Relaxed structures from a DFT study of Ir on Hf's site in HfO2 (P21/c)

They can include metastable forms and reference structures, such as a clean host or a free molecule. Learned potentials proposed many of the starting structures, and made any amorphous part.

A periodic cell (Hf47IrO96, charge +1), relaxed in HSE06:
144
Lattice="-4.2463 10.3485 -5.2284 4.2463 10.3485 5.2284 11.134 -5.1742 -5.2284" pbc="T T T"
Hf 7.776 7.549 -8.927
O 6.211 6.432 -7.955
O 6.68 3.914 -7.719
O 6.682 9.092 -7.726
O 8.532 1.698 -7.052
O 3.403 6.865 -7.053
O 8.534 6.876 -7.046
Hf -0.011 7.98 -6.763
Hf 5.106 7.982 -6.757
Hf 5.109 2.799 -6.747
Hf 7.34 0.214 -6.314
Hf 2.209 5.39 -6.314
Hf 7.348 5.389 -6.314
Hf 2.201 10.582 -6.311
Hf 7.344 10.565 -6.318
O 9.048 -0.889 -6.021
O 3.893 4.245 -5.959
O 9.055 4.286 -6.018
O -1.204 9.46 -6.019
O 3.912 9.466 -6.02
O 9.052 9.46 -6.016
O 10.914 1.319 -5.352
O 0.599 11.733 -5.364
O 10.898 -3.845 -5.347
O 5.768 1.332 -5.319
O 0.651 6.511 -5.348
O 5.763 6.502 -5.341
O 10.904 6.502 -5.343
O 5.766 11.676 -5.345
O 10.901 11.685 -5.343
O 6.244 3.855 -5.092
O 1.11 9.039 -5.114
O 6.239 9.019 -5.113
O 8.091 0.884 -4.437
O 2.963 6.054 -4.432
O 8.09 6.064 -4.433
O -2.175 11.224 -4.428
O 2.93 11.213 -4.433
O 8.097 11.245 -4.445
Hf 9.803 -0.216 -4.141
Hf 4.685 4.993 -4.145
Hf 9.804 4.962 -4.141
Hf -0.469 10.13 -4.135
Hf 4.67 10.13 -4.145
Hf 9.806 10.138 -4.148
Hf 9.798 15.311 -4.139
Hf 6.912 2.37 -3.7
Hf 12.035 2.363 -3.71
Hf 12.033 7.545 -3.707
Hf 1.771 7.553 -3.701
Hf 6.914 7.561 -3.703
Hf 1.768 12.703 -3.699
Hf 6.902 12.719 -3.701
Hf 12.027 12.72 -3.697
O 8.609 -1.701 -3.405
O 8.597 3.484 -3.402
O -1.64 8.641 -3.404
O 3.489 8.637 -3.405
O 8.614 8.659 -3.398
O -1.652 13.821 -3.391
O 3.473 13.808 -3.425
O 8.598 13.84 -3.381
O 3.502 3.513 -3.255
O 5.266 1.328 -2.671
O 10.458 1.26 -2.737
O 0.21 6.421 -2.732
O 5.355 6.422 -2.731
O 10.461 6.435 -2.729
O 0.205 11.594 -2.732
O 5.325 11.606 -2.731
O 10.452 11.607 -2.721
O 5.326 16.792 -2.736
O 0.697 14.264 -2.557
O 5.795 -1.213 -2.512
O 0.678 3.909 -2.498
O 5.774 3.875 -2.473
O 10.931 3.912 -2.504
O 0.681 9.082 -2.496
O 5.803 9.094 -2.497
O 10.942 9.092 -2.507
O 5.789 14.271 -2.496
O 2.634 1.75 -1.774
O 7.651 1.692 -1.834
O 12.782 1.692 -1.839
O 2.531 6.864 -1.828
O 7.654 6.89 -1.816
O 12.79 6.862 -1.833
O 2.52 12.045 -1.829
O 7.65 12.043 -1.826
O 2.524 17.23 -1.822
Ir 4.263 2.799 -1.575
Hf -0.9 2.804 -1.518
Hf 9.363 2.8 -1.53
Hf -0.89 7.968 -1.522
Hf 4.231 7.974 -1.526
Hf 9.37 7.985 -1.525
Hf -0.894 13.149 -1.534
Hf 4.227 13.146 -1.532
Hf 1.349 0.206 -1.065
Hf 1.348 5.365 -1.107
Hf 6.476 5.406 -1.098
Hf 11.588 5.386 -1.09
Hf 1.336 10.554 -1.082
Hf 6.454 10.568 -1.086
Hf 1.335 15.739 -1.098
O 3.058 4.221 -0.788
O 8.171 4.292 -0.799
O 13.294 4.277 -0.784
O 3.052 9.46 -0.787
O 8.165 9.472 -0.776
O 3.054 14.644 -0.803
O 4.893 6.485 -0.123
O 10.013 6.503 -0.117
O 4.888 11.683 -0.109
O 5.305 3.755 -0.042
O 0.233 3.841 0.115
O 10.488 3.842 0.116
O 0.239 9.014 0.117
O 5.365 9.013 0.12
O 10.485 9.02 0.111
O 0.247 14.193 0.093
O 5.375 14.189 0.132
O 0.251 19.381 0.113
O 2.096 6.032 0.771
O 7.178 6.022 0.796
O 12.338 6.067 0.783
O 2.096 11.231 0.793
O 7.213 11.271 0.806
O 2.079 16.404 0.786
Hf 3.775 4.938 1.065
Hf 8.92 4.956 1.086
Hf 3.801 10.13 1.089
Hf 8.899 10.14 1.086
Hf 3.785 15.311 1.084
Hf 6.01 7.539 1.531
Hf 11.148 7.548 1.52
Hf 6.013 12.741 1.539
O 2.611 8.638 1.814
O 7.725 8.642 1.815
O 2.617 13.81 1.818
O 4.447 6.422 2.495
O 4.537 11.61 2.518
O 4.922 9.092 2.735
Hf 3.352 7.973 3.698

A periodic cell (Hf47IrO96, net moment 1 μB), relaxed in HSE06:
144
Lattice="-4.2463 10.3485 -5.2284 4.2463 10.3485 5.2284 11.134 -5.1742 -5.2284" pbc="T T T"
Hf 7.778 7.556 -8.931
O 6.225 6.421 -7.962
O 6.68 3.9 -7.732
O 6.691 9.088 -7.726
O 8.53 1.698 -7.053
O 8.545 6.864 -7.066
O 3.41 6.873 -7.05
Hf 5.129 7.965 -6.753
Hf 5.108 2.802 -6.748
Hf -0.02 7.978 -6.747
Hf 7.331 0.194 -6.301
Hf 7.403 5.342 -6.331
Hf 2.211 5.389 -6.313
Hf 2.218 10.563 -6.31
Hf 7.347 10.57 -6.326
O 9.051 -0.876 -6.019
O 9.114 4.197 -6.038
O 3.92 4.285 -6.021
O -1.214 9.451 -5.991
O 3.927 9.454 -6.019
O 9.054 9.461 -6.024
O 10.881 1.447 -5.379
O 5.795 6.482 -5.357
O 10.903 -3.828 -5.346
O 5.761 1.324 -5.345
O 0.644 6.51 -5.334
O 10.899 6.527 -5.342
O 0.638 11.679 -5.336
O 5.774 11.672 -5.345
O 10.884 11.683 -5.344
O 6.245 3.834 -5.116
O 1.113 9.03 -5.087
O 6.248 9.004 -5.116
O 8.119 6.028 -4.475
O 8.074 0.877 -4.437
O 2.962 6.058 -4.437
O -2.162 11.24 -4.44
O 2.969 11.234 -4.438
O 8.088 11.225 -4.434
Hf 9.83 4.91 -4.152
Hf 9.792 -0.194 -4.142
Hf 4.679 4.96 -4.148
Hf 4.68 10.126 -4.145
Hf 9.792 10.12 -4.142
Hf -0.452 10.155 -4.13
Hf 9.794 15.314 -4.139
Hf 6.902 2.373 -3.699
Hf 12.021 2.411 -3.713
Hf 1.774 7.549 -3.697
Hf 6.914 7.516 -3.725
Hf 12.024 7.539 -3.704
Hf 1.78 12.717 -3.691
Hf 6.901 12.718 -3.699
Hf 11.977 12.715 -3.721
O 8.62 -1.696 -3.405
O 3.489 3.472 -3.408
O 8.607 3.466 -3.388
O 8.615 8.625 -3.418
O -1.687 8.686 -3.364
O 3.471 8.653 -3.406
O -1.641 13.819 -3.41
O 3.481 13.823 -3.4
O 8.616 13.815 -3.409
O 5.328 1.256 -2.725
O 10.46 1.255 -2.737
O 0.136 6.443 -2.722
O 5.333 6.43 -2.741
O 10.468 6.413 -2.73
O 0.214 11.583 -2.723
O 5.331 11.601 -2.731
O 10.473 11.595 -2.727
O 5.331 16.781 -2.722
O 5.802 -1.26 -2.486
O 0.676 3.945 -2.505
O 5.803 3.918 -2.497
O 10.919 3.9 -2.459
O 0.632 9.022 -2.453
O 5.806 9.081 -2.508
O 10.92 9.083 -2.493
O 0.673 14.264 -2.498
O 5.802 14.263 -2.493
O 2.526 1.703 -1.824
O 7.647 1.694 -1.821
O 12.776 1.713 -1.818
O 2.52 6.871 -1.84
O 7.657 6.855 -1.843
O 12.778 6.883 -1.818
O 2.52 12.046 -1.821
O 7.654 12.044 -1.824
O 2.524 17.222 -1.826
Ir -0.952 7.883 -1.718
Hf -0.893 2.815 -1.531
Hf 4.227 2.814 -1.522
Hf 9.353 2.8 -1.514
Hf 4.234 7.979 -1.533
Hf 9.357 7.962 -1.531
Hf 4.223 13.14 -1.526
Hf -0.889 13.151 -1.525
Hf 1.335 0.224 -1.088
Hf 1.308 5.43 -1.077
Hf 6.459 5.386 -1.085
Hf 11.585 5.392 -1.085
Hf 1.311 10.535 -1.058
Hf 6.463 10.555 -1.091
Hf 1.325 15.741 -1.091
O 3.029 4.301 -0.794
O 8.164 4.283 -0.777
O 13.303 4.303 -0.794
O 3.057 9.468 -0.796
O 8.174 9.452 -0.792
O 3.033 14.638 -0.79
O 4.885 6.507 -0.121
O 10.015 6.507 -0.11
O 4.903 11.679 -0.119
O 5.355 3.846 0.118
O 10.486 3.845 0.131
O 0.228 3.878 0.116
O 5.372 9.018 0.112
O 10.497 9.021 0.12
O 0.239 14.206 0.121
O 5.354 14.194 0.115
O 0.237 19.371 0.118
O 0.364 9.147 0.25
O 2.057 6.064 0.793
O 7.211 6.068 0.787
O 12.334 6.061 0.798
O 7.211 11.233 0.79
O 2.119 11.272 0.784
O 2.079 16.435 0.785
Hf 3.778 4.963 1.08
Hf 8.919 4.96 1.095
Hf 3.799 10.143 1.082
Hf 8.917 10.136 1.092
Hf 3.773 15.301 1.077
Hf 6.019 7.549 1.527
Hf 11.152 7.55 1.537
Hf 6.025 12.728 1.524
O 2.63 8.646 1.824
O 7.729 8.652 1.834
O 2.591 13.836 1.83
O 4.449 6.432 2.497
O 4.453 11.62 2.497
O 4.936 9.101 2.733
Hf 3.347 7.984 3.693

A periodic cell (Hf47IrO96, charge -1), relaxed in HSE06:
144
Lattice="-4.2463 10.3485 -5.2284 4.2463 10.3485 5.2284 11.134 -5.1742 -5.2284" pbc="T T T"
Hf 7.748 7.485 -8.902
O 6.026 6.622 -8.174
O 6.676 4.024 -7.717
O 6.682 9.123 -7.723
O 8.527 1.718 -7.047
O 8.456 6.81 -7.012
O 3.382 6.887 -7.047
Hf 5.152 2.859 -6.767
Hf 5.148 7.933 -6.779
Hf -0.022 7.97 -6.757
Hf 7.342 0.23 -6.313
Hf 2.217 5.394 -6.314
Hf 2.226 10.547 -6.306
Hf 7.334 10.567 -6.315
Ir 7.421 5.268 -6.051
O 9.051 -0.881 -6.023
O 3.923 4.288 -6.007
O 9.152 4.278 -6.033
O -1.192 9.463 -6.026
O 3.928 9.455 -6.013
O 9.042 9.466 -6.006
O 10.92 -3.869 -5.405
O 5.761 6.467 -5.372
O 5.768 1.34 -5.341
O 10.909 1.321 -5.342
O 0.642 6.502 -5.344
O 10.906 6.492 -5.332
O 0.646 11.677 -5.339
O 5.77 11.679 -5.343
O 10.887 11.683 -5.341
O 6.286 3.816 -5.09
O 1.121 9.012 -5.111
O 6.246 9.012 -5.116
O 8.1 0.899 -4.445
O 2.964 6.054 -4.431
O 8.139 6.106 -4.386
O -2.162 11.218 -4.447
O 2.957 11.225 -4.423
O 8.088 11.239 -4.431
Hf 4.693 4.973 -4.155
Hf 9.801 -0.226 -4.132
Hf 9.828 4.941 -4.141
Hf -0.456 10.13 -4.139
Hf 4.67 10.129 -4.149
Hf 9.803 10.145 -4.135
Hf 9.806 15.354 -4.127
Hf 6.912 2.356 -3.69
Hf 12.038 2.362 -3.7
Hf 1.778 7.543 -3.699
Hf 12.028 7.549 -3.702
Hf 6.895 7.562 -3.717
Hf 1.763 12.719 -3.689
Hf 6.915 12.729 -3.693
Hf 12.026 12.758 -3.691
O 8.551 -1.638 -3.392
O 3.494 3.477 -3.405
O 8.612 3.478 -3.399
O -1.612 8.618 -3.425
O 3.49 8.636 -3.403
O 8.605 8.664 -3.397
O -1.669 13.793 -3.372
O 3.481 13.818 -3.407
O 8.615 13.84 -3.407
O 5.336 1.255 -2.725
O 10.453 1.271 -2.731
O 0.212 6.417 -2.733
O 5.33 6.442 -2.738
O 10.461 6.437 -2.728
O 0.199 11.592 -2.722
O 5.335 11.614 -2.734
O 10.461 11.636 -2.728
O 5.317 16.78 -2.73
O 5.784 -1.254 -2.495
O 0.681 3.913 -2.496
O 5.805 3.925 -2.491
O 10.936 3.92 -2.501
O 0.698 9.084 -2.501
O 5.804 9.102 -2.501
O 10.928 9.108 -2.495
O 0.655 14.245 -2.486
O 5.802 14.273 -2.498
O 2.533 1.701 -1.834
O 7.655 1.7 -1.809
O 12.773 1.708 -1.813
O 2.523 6.871 -1.809
O 7.636 6.893 -1.817
O 12.775 6.887 -1.82
O 2.523 12.051 -1.817
O 7.664 12.069 -1.821
O 2.509 17.22 -1.818
Hf -0.888 2.802 -1.525
Hf 4.24 2.8 -1.528
Hf 9.363 2.805 -1.525
Hf -0.875 7.962 -1.534
Hf 4.237 7.976 -1.524
Hf 9.354 7.983 -1.527
Hf -0.979 13.094 -1.511
Hf 4.231 13.154 -1.53
Hf 1.344 0.213 -1.104
Hf 1.337 5.374 -1.077
Hf 6.46 5.396 -1.086
Hf 11.585 5.398 -1.085
Hf 1.332 10.559 -1.087
Hf 6.471 10.581 -1.099
Hf 1.31 15.725 -1.083
O 3.04 4.27 -0.772
O 8.168 4.295 -0.793
O 13.294 4.301 -0.799
O 3.053 9.47 -0.798
O 8.17 9.473 -0.792
O 3.036 14.641 -0.795
O 4.882 6.498 -0.113
O 9.992 6.51 -0.121
O 4.896 11.682 -0.128
O 0.224 3.823 0.122
O 5.361 3.841 0.126
O 10.485 3.844 0.113
O 0.281 9.007 0.124
O 5.367 9.015 0.113
O 10.483 9.026 0.115
O 0.221 14.186 0.126
O 5.356 14.196 0.115
O 0.237 19.369 0.113
O 2.079 6.034 0.81
O 7.202 6.052 0.797
O 12.293 6.056 0.784
O 2.087 11.233 0.795
O 7.207 11.234 0.79
O 2.064 16.407 0.799
Hf 3.781 4.926 1.114
Hf 8.919 4.962 1.086
Hf 3.798 10.133 1.081
Hf 8.916 10.137 1.087
Hf 3.78 15.313 1.084
Hf 6.011 7.538 1.529
Hf 11.142 7.558 1.532
Hf 6.028 12.729 1.521
O 2.617 8.637 1.818
O 7.723 8.64 1.816
O 2.607 13.819 1.819
O 4.441 6.418 2.503
O 4.461 11.607 2.473
O 4.924 9.087 2.727
Hf 3.347 7.988 3.714

A periodic cell (Hf47IrO96, charge +1), relaxed in DD-r2SCAN (22% exact exchange):
144
Lattice="-4.2408 10.328 -5.2028 4.2408 10.328 5.2028 11.0645 -5.164 -5.2028" pbc="T T T"
Hf 7.709 7.538 -8.882
O 6.149 6.418 -7.91
O 6.63 3.909 -7.685
O 6.631 9.077 -7.692
O 8.453 1.717 -6.997
O 3.35 6.871 -6.999
O 8.455 6.883 -6.991
Hf 5.065 2.791 -6.713
Hf -0.032 7.961 -6.728
Hf 5.062 7.963 -6.722
Hf 7.283 0.211 -6.283
Hf 2.176 5.376 -6.281
Hf 7.29 5.376 -6.282
Hf 7.286 10.541 -6.286
Hf 2.169 10.558 -6.28
O 8.999 -0.865 -6.008
O 9.005 4.3 -6.005
O -1.202 9.462 -6.006
O 3.888 9.468 -6.007
O 9.003 9.462 -6.004
O 3.867 4.255 -5.944
O 10.822 -3.834 -5.314
O 5.716 1.332 -5.288
O 10.836 1.32 -5.318
O 0.623 6.5 -5.314
O 5.711 6.492 -5.309
O 10.827 6.492 -5.311
O 0.571 11.712 -5.334
O 5.713 11.655 -5.312
O 10.824 11.665 -5.311
O 6.203 3.846 -5.07
O 1.094 9.018 -5.092
O 6.198 9 -5.091
O 8.021 0.862 -4.395
O 2.919 6.022 -4.391
O 8.02 6.031 -4.391
O -2.192 11.183 -4.388
O 2.885 11.17 -4.392
O 8.029 11.203 -4.404
Hf 9.743 -0.211 -4.119
Hf 4.649 4.987 -4.122
Hf 9.743 4.956 -4.119
Hf -0.478 10.114 -4.114
Hf 4.634 10.114 -4.123
Hf 9.746 10.122 -4.126
Hf 9.738 15.285 -4.118
Hf 6.864 2.368 -3.681
Hf 11.961 2.364 -3.69
Hf 1.748 7.541 -3.681
Hf 11.959 7.534 -3.688
Hf 6.865 7.55 -3.684
Hf 1.745 12.682 -3.68
Hf 6.854 12.698 -3.682
Hf 11.954 12.699 -3.679
O 8.569 -1.717 -3.404
O 8.558 3.457 -3.402
O -1.629 8.605 -3.404
O 3.474 8.6 -3.405
O 8.575 8.622 -3.398
O -1.641 13.775 -3.391
O 3.459 13.76 -3.425
O 8.558 13.794 -3.381
O 3.485 3.488 -3.252
O 5.226 1.32 -2.656
O 10.39 1.256 -2.716
O 0.191 6.408 -2.711
O 5.311 6.409 -2.711
O 10.392 6.421 -2.709
O 0.188 11.571 -2.713
O 5.282 11.581 -2.711
O 10.385 11.582 -2.702
O 5.284 16.755 -2.715
O 5.765 -1.211 -2.502
O 0.672 3.905 -2.488
O 5.744 3.872 -2.464
O 10.875 3.907 -2.495
O 0.674 9.068 -2.487
O 5.772 9.079 -2.488
O 10.885 9.077 -2.498
O 0.691 14.24 -2.546
O 5.759 14.244 -2.488
O 7.591 1.711 -1.805
O 12.698 1.71 -1.81
O 2.497 6.871 -1.799
O 7.594 6.898 -1.786
O 12.705 6.871 -1.804
O 2.485 12.043 -1.8
O 7.591 12.039 -1.799
O 2.49 17.217 -1.794
O 2.601 1.761 -1.748
Ir 4.238 2.796 -1.565
Hf -0.9 2.796 -1.509
Hf 9.312 2.792 -1.52
Hf -0.891 7.951 -1.513
Hf 4.206 7.956 -1.516
Hf 9.319 7.967 -1.515
Hf -0.894 13.121 -1.524
Hf 4.202 13.117 -1.522
Hf 1.338 0.205 -1.059
Hf 1.333 5.354 -1.099
Hf 6.438 5.394 -1.091
Hf 11.524 5.373 -1.083
Hf 1.323 10.531 -1.076
Hf 6.416 10.544 -1.08
Hf 1.322 15.705 -1.092
O 3.051 4.234 -0.8
O 8.141 4.305 -0.812
O 13.239 4.29 -0.797
O 3.048 9.464 -0.8
O 8.135 9.473 -0.788
O 3.05 14.637 -0.816
O 4.859 6.475 -0.116
O 9.955 6.493 -0.109
O 4.856 11.662 -0.101
O 5.284 3.746 -0.04
O 0.236 3.833 0.112
O 10.441 3.833 0.112
O 0.243 8.995 0.113
O 5.344 8.994 0.116
O 10.439 9.001 0.107
O 0.25 14.163 0.089
O 5.353 14.159 0.128
O 0.254 19.341 0.11
O 2.072 6.004 0.786
O 7.127 5.988 0.813
O 12.264 6.036 0.799
O 2.071 11.189 0.809
O 7.166 11.231 0.819
O 2.055 16.352 0.803
Hf 3.76 4.933 1.064
Hf 8.879 4.949 1.083
Hf 3.785 10.114 1.086
Hf 8.86 10.123 1.082
Hf 3.769 15.284 1.081
Hf 5.982 7.528 1.524
Hf 11.094 7.536 1.515
Hf 5.984 12.717 1.533
O 2.616 8.602 1.789
O 7.705 8.605 1.79
O 2.622 13.763 1.792
O 4.423 6.408 2.489
O 4.511 11.588 2.512
O 4.912 9.078 2.719
Hf 3.347 7.956 3.682

A periodic cell (Hf47IrO96, net moment 1 μB), relaxed in DD-r2SCAN (22% exact exchange):
144
Lattice="-4.2408 10.328 -5.2028 4.2408 10.328 5.2028 11.0645 -5.164 -5.2028" pbc="T T T"
Hf 7.711 7.545 -8.887
O 6.163 6.409 -7.917
O 6.629 3.898 -7.697
O 6.641 9.076 -7.694
O 8.453 1.714 -7.001
O 3.357 6.882 -6.996
O 8.467 6.871 -7.012
Hf 5.063 2.795 -6.714
Hf 5.084 7.949 -6.72
Hf -0.039 7.96 -6.713
Hf 7.275 0.194 -6.27
Hf 7.341 5.333 -6.298
Hf 2.179 5.377 -6.282
Hf 2.186 10.541 -6.279
Hf 7.289 10.547 -6.294
O 9.002 -0.852 -6.007
O 9.055 4.209 -6.021
O 3.895 4.299 -6.009
O -1.215 9.45 -5.975
O 3.903 9.458 -6.007
O 9.004 9.464 -6.011
O 10.825 -3.819 -5.313
O 5.71 1.326 -5.313
O 10.802 1.439 -5.345
O 0.617 6.5 -5.303
O 5.741 6.475 -5.325
O 10.822 6.515 -5.311
O 0.611 11.659 -5.304
O 5.723 11.653 -5.312
O 10.808 11.662 -5.312
O 6.203 3.828 -5.095
O 1.097 9.011 -5.068
O 6.207 8.988 -5.096
O 8.008 0.859 -4.396
O 2.918 6.027 -4.396
O 8.051 6.003 -4.435
O -2.179 11.199 -4.4
O 2.925 11.193 -4.397
O 8.02 11.184 -4.394
Hf 9.735 -0.188 -4.122
Hf 9.769 4.906 -4.131
Hf 4.643 4.956 -4.126
Hf -0.46 10.141 -4.109
Hf 4.645 10.111 -4.123
Hf 9.732 10.105 -4.12
Hf 9.735 15.289 -4.118
Hf 6.854 2.374 -3.68
Hf 11.947 2.409 -3.696
Hf 1.751 7.538 -3.678
Hf 6.866 7.508 -3.705
Hf 11.951 7.53 -3.685
Hf 1.757 12.698 -3.673
Hf 6.853 12.698 -3.681
Hf 11.904 12.693 -3.7
O 8.581 -1.711 -3.407
O 3.474 3.447 -3.408
O 8.566 3.444 -3.386
O 3.458 8.617 -3.407
O 8.576 8.591 -3.417
O -1.677 8.653 -3.357
O -1.631 13.773 -3.409
O 3.467 13.778 -3.401
O 8.577 13.768 -3.41
O 5.286 1.254 -2.706
O 10.392 1.254 -2.717
O 0.123 6.427 -2.703
O 5.291 6.417 -2.721
O 10.4 6.401 -2.711
O 0.196 11.563 -2.704
O 5.289 11.578 -2.712
O 10.405 11.574 -2.708
O 5.289 16.748 -2.703
O 5.771 -1.253 -2.479
O 0.671 3.938 -2.497
O 5.772 3.914 -2.489
O 10.864 3.897 -2.454
O 5.777 9.067 -2.5
O 10.865 9.07 -2.485
O 0.667 14.24 -2.49
O 5.772 14.239 -2.485
O 0.631 9.014 -2.449
O 2.493 1.719 -1.797
O 7.588 1.714 -1.793
O 12.692 1.73 -1.791
O 2.488 6.879 -1.811
O 7.598 6.864 -1.816
O 12.694 6.891 -1.79
O 2.487 12.046 -1.794
O 7.595 12.042 -1.797
O 2.491 17.208 -1.8
Ir -0.951 7.873 -1.704
Hf -0.893 2.807 -1.522
Hf 4.202 2.806 -1.514
Hf 9.304 2.794 -1.507
Hf 9.307 7.945 -1.522
Hf 4.21 7.961 -1.524
Hf -0.89 13.123 -1.516
Hf 4.199 13.114 -1.517
Hf 1.321 0.221 -1.082
Hf 1.296 5.415 -1.073
Hf 6.421 5.374 -1.079
Hf 11.522 5.38 -1.08
Hf 1.301 10.514 -1.056
Hf 6.425 10.533 -1.086
Hf 1.313 15.708 -1.086
O 3.024 4.312 -0.806
O 8.134 4.296 -0.789
O 13.249 4.316 -0.807
O 3.051 9.471 -0.809
O 8.144 9.455 -0.805
O 3.029 14.63 -0.803
O 4.853 6.497 -0.114
O 9.959 6.498 -0.104
O 4.87 11.66 -0.112
O 5.334 3.838 0.113
O 10.441 3.838 0.125
O 0.233 3.866 0.111
O 5.35 8.999 0.107
O 10.45 9.002 0.115
O 0.243 14.176 0.116
O 5.333 14.166 0.11
O 0.241 19.331 0.114
O 0.358 9.118 0.232
O 2.034 6.033 0.807
O 7.162 6.038 0.802
O 12.26 6.029 0.813
O 2.094 11.231 0.799
O 7.163 11.193 0.804
O 2.058 16.388 0.798
Hf 3.763 4.958 1.076
Hf 8.879 4.956 1.09
Hf 3.783 10.127 1.078
Hf 8.877 10.121 1.087
Hf 3.759 15.276 1.073
Hf 5.99 7.539 1.52
Hf 11.099 7.54 1.529
Hf 5.996 12.707 1.517
O 2.632 8.61 1.798
O 7.708 8.618 1.809
O 2.596 13.791 1.804
O 4.425 6.419 2.49
O 4.43 11.596 2.491
O 4.922 9.086 2.715
Hf 3.34 7.966 3.676

A periodic cell (Hf47IrO96, charge -1), relaxed in DD-r2SCAN (22% exact exchange):
144
Lattice="-4.2408 10.328 -5.2028 4.2408 10.328 5.2028 11.0645 -5.164 -5.2028" pbc="T T T"
Hf 7.685 7.475 -8.859
O 5.973 6.602 -8.123
O 6.628 4.013 -7.688
O 6.635 9.106 -7.692
O 8.452 1.737 -6.996
O 8.39 6.815 -6.966
O 3.333 6.894 -6.995
Hf 5.108 2.848 -6.734
Hf 5.104 7.918 -6.744
Hf -0.038 7.953 -6.724
Hf 7.287 0.228 -6.284
Hf 2.187 5.382 -6.284
Hf 2.195 10.525 -6.277
Hf 7.28 10.544 -6.286
O 9.005 -0.858 -6.013
O 3.9 4.3 -5.996
O 9.103 4.287 -6.016
Ir 7.369 5.261 -6.025
O -1.188 9.466 -6.015
O 3.906 9.458 -6
O 8.996 9.468 -5.996
O 10.847 -3.857 -5.373
O 5.718 1.338 -5.311
O 10.835 1.323 -5.312
O 0.618 6.493 -5.313
O 5.711 6.461 -5.339
O 10.834 6.483 -5.302
O 0.623 11.657 -5.309
O 5.721 11.659 -5.313
O 10.814 11.665 -5.31
O 6.243 3.802 -5.071
O 1.108 8.993 -5.091
O 6.208 8.995 -5.097
O 8.036 0.881 -4.408
O 2.924 6.023 -4.392
O -2.174 11.181 -4.412
O 2.917 11.185 -4.384
O 8.023 11.198 -4.393
O 8.077 6.079 -4.35
Hf 9.745 -0.22 -4.113
Hf 9.773 4.935 -4.12
Hf 4.661 4.966 -4.136
Hf -0.463 10.115 -4.118
Hf 4.638 10.115 -4.128
Hf 9.746 10.129 -4.116
Hf 9.75 15.326 -4.107
Hf 6.866 2.356 -3.673
Hf 11.969 2.362 -3.682
Hf 1.758 7.532 -3.682
Hf 11.958 7.539 -3.685
Hf 6.85 7.552 -3.701
Hf 1.744 12.699 -3.672
Hf 6.87 12.708 -3.677
Hf 11.955 12.739 -3.673
O 8.512 -1.65 -3.392
O 3.482 3.451 -3.407
O 8.573 3.456 -3.399
O -1.601 8.586 -3.425
O 3.478 8.601 -3.404
O 8.568 8.629 -3.398
O -1.655 13.751 -3.372
O 3.469 13.773 -3.408
O 8.578 13.793 -3.409
O 5.297 1.252 -2.708
O 10.389 1.268 -2.714
O 0.199 6.404 -2.715
O 5.292 6.428 -2.72
O 10.397 6.423 -2.71
O 0.186 11.57 -2.705
O 5.296 11.59 -2.716
O 10.397 11.61 -2.71
O 5.278 16.746 -2.712
O 5.756 -1.249 -2.489
O 0.678 3.909 -2.49
O 5.777 3.92 -2.484
O 10.884 3.915 -2.494
O 0.694 9.07 -2.494
O 5.776 9.086 -2.495
O 10.876 9.091 -2.489
O 0.654 14.222 -2.48
O 5.775 14.248 -2.491
O 2.503 1.718 -1.809
O 7.6 1.717 -1.783
O 12.694 1.726 -1.788
O 2.493 6.878 -1.784
O 7.582 6.898 -1.793
O 12.695 6.894 -1.794
O 2.493 12.049 -1.791
O 7.608 12.064 -1.796
O 2.479 17.208 -1.793
Hf -0.884 2.794 -1.519
Hf 4.217 2.793 -1.521
Hf 9.316 2.798 -1.517
Hf -0.873 7.946 -1.526
Hf 4.215 7.958 -1.517
Hf 9.307 7.965 -1.521
Hf -0.972 13.07 -1.505
Hf 4.209 13.126 -1.523
Hf 1.334 0.211 -1.1
Hf 1.326 5.361 -1.073
Hf 6.424 5.383 -1.082
Hf 11.526 5.385 -1.08
Hf 1.323 10.537 -1.083
Hf 6.436 10.557 -1.094
Hf 1.301 15.694 -1.078
O 3.038 4.283 -0.787
O 8.141 4.306 -0.806
O 13.243 4.313 -0.813
O 3.052 9.473 -0.813
O 8.143 9.473 -0.806
O 3.034 14.634 -0.809
O 4.853 6.488 -0.108
O 9.939 6.501 -0.115
O 4.866 11.662 -0.122
O 0.232 3.815 0.115
O 5.343 3.833 0.119
O 10.442 3.836 0.107
O 0.287 8.988 0.117
O 5.349 8.996 0.106
O 10.44 9.007 0.108
O 0.228 14.158 0.119
O 5.337 14.167 0.108
O 0.245 19.331 0.105
O 2.059 6.006 0.821
O 7.157 6.023 0.809
O 12.225 6.027 0.797
O 2.067 11.192 0.809
O 7.161 11.193 0.803
O 2.044 16.358 0.813
Hf 3.769 4.923 1.107
Hf 8.881 4.957 1.081
Hf 3.786 10.118 1.076
Hf 8.879 10.121 1.081
Hf 3.767 15.287 1.078
Hf 5.986 7.528 1.52
Hf 11.092 7.547 1.524
Hf 6.003 12.708 1.512
O 2.625 8.601 1.79
O 7.706 8.605 1.789
O 2.615 13.772 1.791
O 4.422 6.406 2.495
O 4.441 11.584 2.466
O 4.916 9.073 2.707
Hf 3.346 7.97 3.694
